Relaxed structures from a DFT study of Rh on W's site at the top of the slip by 1/2[1-11] on (110) in W (Im-3m)

They can include metastable forms and reference structures, such as a clean host or a free molecule. Learned potentials proposed many of the starting structures, and made any amorphous part.

A guest at one site (RhW119), relaxed in r2SCAN with the slip held:
120
Lattice="7.3183 -5.1748 0 1.8296 10.3497 0 0.4574 -1.2937 22.5901" pbc="T T T"
W 5.489 -3.882 1.031
W 1.829 -1.294 1.031
W 4.575 -1.293 1.029
W 7.318 -1.294 1.032
W 0.915 1.294 1.031
W 3.659 1.293 1.031
W 6.403 1.294 1.031
W 2.745 3.882 1.029
W 5.488 3.881 1.033
W 8.233 3.881 1.029
W 1.83 6.468 1.034
W 4.574 6.469 1.031
W 7.319 -5.174 3.275
W 3.66 -2.589 3.276
W 6.401 -2.586 3.276
W 2.747 -0.001 3.276
W 5.488 0 3.276
W 8.232 0 3.272
W 1.829 2.587 3.275
W 4.574 2.587 3.273
W 7.318 2.588 3.276
W 3.659 5.174 3.277
W 6.404 5.175 3.272
W 2.745 7.762 3.272
W 5.488 -3.878 5.52
W 1.83 -1.296 5.518
W 4.574 -1.294 5.529
W 7.318 -1.292 5.518
W 0.915 1.294 5.517
W 3.659 1.29 5.52
W 6.402 1.293 5.514
W 2.745 3.885 5.507
W 5.489 3.881 5.519
W 8.232 3.878 5.507
W 1.83 6.469 5.518
W 4.576 6.469 5.514
W 7.306 -5.185 7.741
W 1.842 2.597 7.742
W 3.658 -2.589 7.756
W 6.422 -2.6 7.764
W 2.725 0.012 7.765
W 5.491 0.002 7.757
W 8.232 -0.005 7.753
W 4.57 2.585 7.751
W 7.321 2.589 7.752
W 3.657 5.174 7.753
W 6.406 5.177 7.751
W 2.745 7.767 7.752
Rh 0.913 1.295 9.879
W 5.464 -3.874 10.006
W 1.838 -1.316 10.005
W 4.574 -1.291 9.97
W 7.31 -1.274 10.007
W 3.681 1.285 10.011
W 6.428 1.308 9.993
W 2.711 3.835 9.988
W 5.489 3.879 9.979
W 8.268 3.929 9.987
W 1.831 6.47 9.996
W 4.551 6.454 9.995
W 6.865 -3.867 12.353
W 3.193 -1.275 12.41
W 5.958 -1.313 12.415
W 2.281 1.279 12.357
W 5.029 1.299 12.429
W 7.768 1.284 12.432
W 1.389 3.903 12.443
W 4.118 3.885 12.412
W 6.859 3.878 12.413
W 3.21 6.478 12.432
W 5.948 6.464 12.43
W 2.269 9.033 12.44
W 7.777 -2.596 14.638
W 1.371 0.008 14.637
W 5.035 -2.591 14.65
W 4.112 0.003 14.651
W 6.859 -0.002 14.67
W 3.2 2.588 14.655
W 5.943 2.589 14.662
W 8.688 2.588 14.667
W 2.29 5.174 14.668
W 5.034 5.174 14.661
W 7.778 5.174 14.655
W 4.118 7.764 14.67
W 6.862 -3.88 16.887
W 3.202 -1.291 16.889
W 5.946 -1.295 16.891
W 2.285 1.292 16.887
W 5.03 1.294 16.895
W 7.775 1.293 16.897
W 1.372 3.879 16.895
W 4.116 3.879 16.894
W 6.861 3.883 16.894
W 3.203 6.469 16.897
W 5.947 6.468 16.896
W 2.288 9.057 16.897
W 5.032 -2.587 19.134
W 7.774 -2.59 19.134
W 1.374 0.002 19.133
W 4.116 0 19.135
W 6.86 0 19.134
W 3.201 2.588 19.134
W 5.946 2.586 19.135
W 8.691 2.589 19.135
W 2.286 5.173 19.135
W 5.032 5.176 19.134
W 7.776 5.175 19.136
W 4.117 7.762 19.136
W 6.862 -3.881 21.379
W 3.201 -1.292 21.379
W 5.945 -1.295 21.38
W 2.286 1.294 21.38
W 5.031 1.294 21.378
W 7.776 1.292 21.381
W 1.372 3.882 21.379
W 4.116 3.881 21.38
W 6.861 3.882 21.379
W 3.203 6.469 21.379
W 5.947 6.468 21.379
W 2.288 9.056 21.38

A guest at one site (RhW119), relaxed in r2SCAN with the slip held:
120
Lattice="7.3183 -5.1748 0 1.8296 10.3497 0 0.4574 -1.2937 22.5901" pbc="T T T"
W 5.488 -3.88 1.033
W 1.83 -1.295 1.033
W 4.574 -1.293 1.031
W 7.318 -1.293 1.029
W 0.913 1.292 1.031
W 3.659 1.293 1.029
W 6.404 1.295 1.032
W 2.744 3.88 1.032
W 5.489 3.882 1.03
W 8.234 3.882 1.031
W 1.83 6.468 1.029
W 4.574 6.468 1.03
W 7.318 -5.175 3.278
W 3.659 -2.587 3.288
W 6.401 -2.586 3.273
W 2.746 -0.002 3.272
W 5.488 0 3.273
W 8.233 0 3.275
W 1.83 2.587 3.267
W 4.574 2.588 3.276
W 7.318 2.587 3.267
W 3.66 5.175 3.273
W 6.403 5.177 3.273
W 2.747 7.761 3.272
W 5.508 -3.897 5.537
W 1.81 -1.279 5.536
W 4.573 -1.293 5.514
W 7.316 -1.297 5.512
W 0.922 1.305 5.497
W 3.655 1.292 5.513
W 6.404 1.295 5.512
W 2.744 3.88 5.512
W 5.492 3.883 5.514
W 8.228 3.871 5.496
W 1.831 6.472 5.511
W 4.575 6.468 5.514
W 3.659 -2.588 7.738
W 6.394 -2.566 7.746
W 5.502 0.01 7.744
W 8.233 0 7.743
W 1.805 2.558 7.741
W 4.574 2.588 7.744
W 7.342 2.617 7.741
W 3.645 5.164 7.743
W 2.755 7.741 7.745
Rh 7.319 -5.175 7.765
W 2.764 0 7.756
W 6.385 5.174 7.756
W 5.511 -3.902 9.939
W 1.808 -1.272 9.941
W 4.56 -1.295 9.993
W 7.321 -1.289 9.989
W 0.919 1.341 10.013
W 3.658 1.289 9.981
W 6.398 1.294 9.981
W 8.228 3.834 10.013
W 2.75 3.881 9.982
W 5.489 3.884 9.981
W 1.828 6.466 9.986
W 4.588 6.468 9.993
W 6.865 -3.874 12.4
W 3.197 -1.303 12.403
W 5.948 -1.284 12.426
W 2.292 1.288 12.434
W 5.026 1.294 12.421
W 7.776 1.298 12.415
W 1.373 3.875 12.416
W 4.122 3.881 12.423
W 6.856 3.885 12.434
W 3.2 6.46 12.425
W 5.951 6.477 12.401
W 2.282 9.051 12.4
W 5.032 -2.588 14.657
W 7.776 -2.588 14.663
W 1.373 -0.001 14.657
W 4.117 -0.002 14.664
W 6.861 -0.001 14.661
W 3.202 2.588 14.664
W 5.947 2.586 14.664
W 8.69 2.588 14.663
W 2.287 5.176 14.661
W 5.031 5.176 14.664
W 7.775 5.176 14.657
W 4.116 7.762 14.656
W 6.861 -3.881 16.895
W 3.201 -1.294 16.894
W 5.946 -1.294 16.897
W 2.286 1.292 16.896
W 5.031 1.294 16.896
W 7.777 1.294 16.896
W 1.372 3.881 16.896
W 4.117 3.881 16.896
W 6.861 3.882 16.897
W 3.202 6.469 16.898
W 5.947 6.469 16.893
W 2.287 9.056 16.894
W 5.03 -2.587 19.136
W 7.775 -2.588 19.136
W 1.372 -0.001 19.136
W 4.116 0 19.136
W 6.861 0 19.137
W 3.201 2.587 19.136
W 5.946 2.587 19.137
W 8.691 2.588 19.137
W 2.288 5.175 19.136
W 5.032 5.175 19.137
W 7.776 5.175 19.135
W 4.117 7.762 19.135
W 6.861 -3.881 21.381
W 3.202 -1.293 21.381
W 5.945 -1.294 21.381
W 2.287 1.295 21.38
W 5.032 1.294 21.382
W 7.775 1.293 21.38
W 1.372 3.881 21.382
W 4.117 3.881 21.381
W 6.862 3.881 21.381
W 3.202 6.469 21.381
W 5.946 6.468 21.38
W 2.287 9.056 21.38

A guest at one site (RhW119), relaxed in r2SCAN with the slip held:
120
Lattice="7.3183 -5.1748 0 1.8296 10.3497 0 0.4574 -1.2937 22.5901" pbc="T T T"
W 5.488 -3.881 1.031
W 1.831 -1.294 1.03
W 4.574 -1.293 1.046
W 7.317 -1.294 1.03
W 0.915 1.294 1.034
W 3.659 1.292 1.03
W 6.402 1.293 1.03
W 2.746 3.882 1.025
W 5.488 3.881 1.033
W 8.232 3.881 1.025
W 1.829 6.468 1.032
W 4.575 6.47 1.03
W 7.31 -5.189 3.255
W 3.66 -2.586 3.271
W 6.425 -2.603 3.295
W 2.724 0.016 3.296
W 5.489 -0.001 3.272
W 8.232 -0.003 3.272
W 1.837 2.599 3.253
W 4.571 2.586 3.272
W 7.318 2.587 3.273
W 3.659 5.175 3.273
W 6.406 5.177 3.272
W 2.746 7.766 3.272
W 5.467 -3.88 5.512
W 1.837 -1.316 5.51
W 4.574 -1.294 5.508
W 7.31 -1.273 5.511
Rh 0.917 1.295 5.517
W 3.68 1.293 5.513
W 6.414 1.308 5.509
W 2.724 3.853 5.508
W 5.489 3.88 5.511
W 8.253 3.91 5.508
W 1.829 6.468 5.511
W 4.564 6.455 5.509
W 3.663 -2.588 7.746
W 6.426 -2.603 7.714
W 2.722 0.016 7.714
W 5.484 0.001 7.746
W 8.235 -0.004 7.742
W 4.571 2.586 7.739
W 7.32 2.589 7.743
W 3.658 5.173 7.743
W 6.407 5.176 7.74
W 2.742 7.767 7.741
W 7.317 -5.187 7.767
W 1.831 2.6 7.767
W 5.494 -3.886 9.985
W 1.839 -1.298 9.986
W 4.574 -1.293 9.958
W 7.308 -1.288 9.986
W 0.915 1.293 9.976
W 3.655 1.299 9.985
W 6.401 1.293 9.984
W 2.751 3.881 9.997
W 5.488 3.881 9.981
W 8.227 3.879 9.996
W 1.831 6.468 9.978
W 4.576 6.47 9.983
W 6.859 -3.88 12.415
W 3.204 -1.292 12.414
W 5.946 -1.296 12.415
W 2.288 1.293 12.417
W 5.033 1.292 12.418
W 7.777 1.293 12.417
W 1.371 3.877 12.429
W 4.115 3.884 12.421
W 6.863 3.879 12.421
W 3.2 6.471 12.418
W 5.943 6.469 12.42
W 2.289 9.06 12.429
W 5.032 -2.588 14.661
W 7.775 -2.589 14.663
W 1.374 0.001 14.661
W 4.117 0 14.661
W 6.86 0.001 14.663
W 3.203 2.586 14.663
W 5.946 2.587 14.662
W 8.691 2.588 14.663
W 2.287 5.175 14.662
W 5.031 5.175 14.661
W 7.774 5.176 14.664
W 4.117 7.762 14.664
W 6.861 -3.882 16.896
W 3.202 -1.293 16.896
W 5.946 -1.293 16.897
W 2.287 1.293 16.898
W 5.032 1.293 16.898
W 7.776 1.294 16.898
W 1.372 3.881 16.897
W 4.116 3.881 16.897
W 6.86 3.881 16.897
W 3.203 6.468 16.897
W 5.946 6.469 16.898
W 2.287 9.056 16.898
W 5.031 -2.587 19.136
W 7.776 -2.588 19.139
W 1.373 0 19.137
W 4.116 0 19.138
W 6.861 0 19.139
W 3.202 2.588 19.136
W 5.946 2.587 19.139
W 8.691 2.587 19.136
W 2.287 5.175 19.14
W 5.032 5.175 19.138
W 7.776 5.175 19.138
W 4.116 7.762 19.139
W 6.859 -3.88 21.384
W 3.204 -1.296 21.384
W 5.946 -1.294 21.382
W 2.286 1.292 21.381
W 5.031 1.294 21.38
W 7.776 1.294 21.382
W 1.371 3.881 21.38
W 4.117 3.881 21.382
W 6.861 3.882 21.379
W 3.202 6.469 21.38
W 5.946 6.468 21.383
W 2.287 9.057 21.381

A guest at one site (RhW119), relaxed in r2SCAN with the slip held:
120
Lattice="7.3183 -5.1748 0 1.8296 10.3497 0 0.4574 -1.2937 22.5901" pbc="T T T"
W 4.574 -1.295 1.029
W 7.317 -1.297 1.032
W 0.924 1.305 1.012
W 3.656 1.292 1.031
W 6.403 1.294 1.03
W 2.745 3.881 1.031
W 5.492 3.883 1.031
W 8.225 3.87 1.011
W 1.83 6.472 1.032
W 4.574 6.47 1.029
W 5.51 -3.897 1.057
W 1.808 -1.278 1.057
Rh 7.318 -5.176 3.268
W 3.659 -2.587 3.27
W 6.396 -2.567 3.271
W 2.769 -0.002 3.272
W 5.499 0.016 3.27
W 8.233 0 3.272
W 1.808 2.556 3.271
W 4.574 2.588 3.271
W 7.339 2.619 3.271
W 3.649 5.159 3.27
W 6.379 5.177 3.271
W 2.752 7.742 3.271
W 5.51 -3.897 5.482
W 1.809 -1.279 5.482
W 4.573 -1.295 5.51
W 7.318 -1.297 5.508
W 0.92 1.306 5.529
W 3.657 1.292 5.508
W 6.404 1.294 5.508
W 2.744 3.881 5.509
W 5.491 3.883 5.508
W 8.228 3.87 5.53
W 1.83 6.472 5.507
W 4.575 6.47 5.51
W 7.319 -5.175 7.737
W 3.659 -2.588 7.723
W 6.4 -2.587 7.743
W 2.746 -0.001 7.743
W 5.488 -0.002 7.74
W 8.233 0 7.741
W 1.833 2.588 7.748
W 4.574 2.587 7.739
W 7.314 2.587 7.748
W 3.66 5.177 7.741
W 6.403 5.177 7.743
W 2.748 7.762 7.743
W 5.488 -3.88 9.979
W 1.831 -1.296 9.979
W 4.573 -1.293 9.984
W 7.319 -1.296 9.987
W 0.912 1.291 9.983
W 3.661 1.288 9.987
W 6.405 1.295 9.979
W 2.741 3.88 9.98
W 5.487 3.886 9.987
W 8.236 3.884 9.983
W 1.829 6.472 9.988
W 4.575 6.468 9.984
W 6.861 -3.878 12.42
W 3.202 -1.291 12.421
W 5.943 -1.295 12.42
W 2.285 1.295 12.422
W 5.03 1.295 12.419
W 7.776 1.289 12.418
W 1.373 3.883 12.419
W 4.118 3.879 12.419
W 6.861 3.88 12.423
W 3.204 6.472 12.423
W 5.946 6.466 12.42
W 2.288 9.055 12.418
W 5.031 -2.588 14.664
W 7.774 -2.587 14.663
W 1.371 0.001 14.663
W 4.117 0 14.663
W 6.861 0 14.664
W 3.201 2.588 14.664
W 5.947 2.587 14.663
W 8.691 2.587 14.664
W 2.288 5.174 14.662
W 5.032 5.175 14.664
W 7.776 5.174 14.661
W 4.117 7.763 14.662
W 6.861 -3.881 16.9
W 3.201 -1.293 16.899
W 5.945 -1.294 16.899
W 2.287 1.295 16.897
W 5.031 1.294 16.901
W 7.776 1.292 16.897
W 1.372 3.882 16.901
W 4.117 3.881 16.899
W 6.862 3.881 16.899
W 3.202 6.469 16.9
W 5.946 6.468 16.898
W 2.287 9.056 16.898
W 5.032 -2.587 19.139
W 7.774 -2.587 19.137
W 1.372 -0.001 19.139
W 4.117 -0.001 19.137
W 6.861 0.001 19.141
W 3.201 2.587 19.141
W 5.946 2.588 19.137
W 8.691 2.589 19.139
W 2.288 5.175 19.137
W 5.031 5.175 19.139
W 7.774 5.176 19.141
W 4.118 7.761 19.141
W 6.86 -3.881 21.381
W 3.203 -1.295 21.382
W 5.945 -1.295 21.382
W 2.288 1.295 21.375
W 5.031 1.294 21.385
W 7.775 1.292 21.376
W 1.372 3.881 21.385
W 4.118 3.882 21.382
W 6.86 3.882 21.382
W 3.203 6.469 21.382
W 5.946 6.468 21.399
W 2.287 9.056 21.386

A guest at one site (RhW119), relaxed in r2SCAN with the slip held:
120
Lattice="7.3183 -5.1748 0 1.8296 10.3497 0 0.4574 -1.2937 22.5901" pbc="T T T"
W 5.465 -3.879 1.029
W 1.837 -1.314 1.029
W 4.574 -1.294 1.028
W 7.31 -1.274 1.028
Rh 0.916 1.294 1.027
W 3.683 1.292 1.03
W 6.414 1.309 1.029
W 2.723 3.849 1.028
W 5.489 3.881 1.028
W 8.255 3.914 1.028
W 1.829 6.468 1.029
W 4.564 6.454 1.029
W 6.425 -2.603 3.244
W 2.724 0.015 3.244
W 7.31 -5.187 3.288
W 3.659 -2.586 3.271
W 5.488 -0.001 3.271
W 8.233 -0.004 3.269
W 1.837 2.599 3.289
W 4.571 2.586 3.268
W 7.318 2.587 3.269
W 3.66 5.175 3.269
W 6.406 5.177 3.268
W 2.745 7.766 3.268
W 5.487 -3.879 5.508
W 1.831 -1.294 5.508
W 4.574 -1.294 5.492
W 7.317 -1.294 5.508
W 0.915 1.294 5.505
W 3.66 1.292 5.507
W 6.402 1.292 5.507
W 2.746 3.882 5.514
W 5.489 3.881 5.505
W 8.231 3.881 5.514
W 1.83 6.468 5.505
W 4.576 6.47 5.507
W 7.319 -5.173 7.741
W 3.659 -2.587 7.742
W 6.402 -2.586 7.74
W 2.746 -0.001 7.739
W 5.489 0 7.742
W 8.232 -0.001 7.743
W 1.829 2.586 7.741
W 4.574 2.586 7.744
W 7.32 2.588 7.741
W 3.659 5.174 7.74
W 6.403 5.176 7.744
W 2.744 7.763 7.743
W 5.489 -3.881 9.984
W 1.829 -1.293 9.984
W 4.574 -1.293 9.986
W 7.318 -1.296 9.984
W 0.915 1.294 9.985
W 3.659 1.293 9.983
W 6.403 1.292 9.984
W 2.747 3.881 9.987
W 5.489 3.881 9.981
W 8.232 3.881 9.987
W 1.83 6.468 9.98
W 4.573 6.472 9.984
W 6.861 -3.882 12.422
W 3.202 -1.294 12.42
W 5.947 -1.293 12.423
W 2.287 1.294 12.422
W 5.031 1.294 12.421
W 7.775 1.295 12.421
W 1.371 3.882 12.421
W 4.117 3.882 12.423
W 6.86 3.88 12.421
W 3.203 6.467 12.419
W 5.948 6.468 12.422
W 2.287 9.055 12.423
W 5.031 -2.587 14.664
W 7.776 -2.588 14.666
W 1.373 0 14.664
W 4.116 0 14.666
W 6.86 0 14.665
W 3.202 2.588 14.663
W 5.946 2.587 14.667
W 8.691 2.587 14.663
W 2.287 5.175 14.667
W 5.032 5.175 14.665
W 7.776 5.175 14.666
W 4.117 7.762 14.665
W 6.859 -3.88 16.902
W 3.203 -1.295 16.903
W 5.946 -1.294 16.9
W 2.286 1.293 16.9
W 5.031 1.293 16.898
W 7.776 1.295 16.901
W 1.371 3.881 16.898
W 4.117 3.881 16.901
W 6.861 3.882 16.898
W 3.203 6.468 16.898
W 5.946 6.469 16.9
W 2.288 9.057 16.9
W 7.775 -2.587 19.138
W 1.372 0 19.143
W 4.118 -0.001 19.138
W 6.86 -0.001 19.139
W 3.203 2.589 19.134
W 5.946 2.587 19.142
W 8.69 2.586 19.133
W 2.287 5.175 19.141
W 5.032 5.176 19.139
W 7.775 5.176 19.138
W 4.118 7.762 19.138
W 5.031 -2.587 19.155
W 6.883 -3.897 21.408
W 3.179 -1.277 21.408
W 5.946 -1.295 21.38
W 2.296 1.305 21.361
W 5.029 1.291 21.382
W 7.775 1.294 21.382
W 1.371 3.878 21.382
W 4.117 3.881 21.382
W 6.864 3.884 21.382
W 3.203 6.472 21.383
W 5.947 6.47 21.38
W 2.278 9.043 21.363
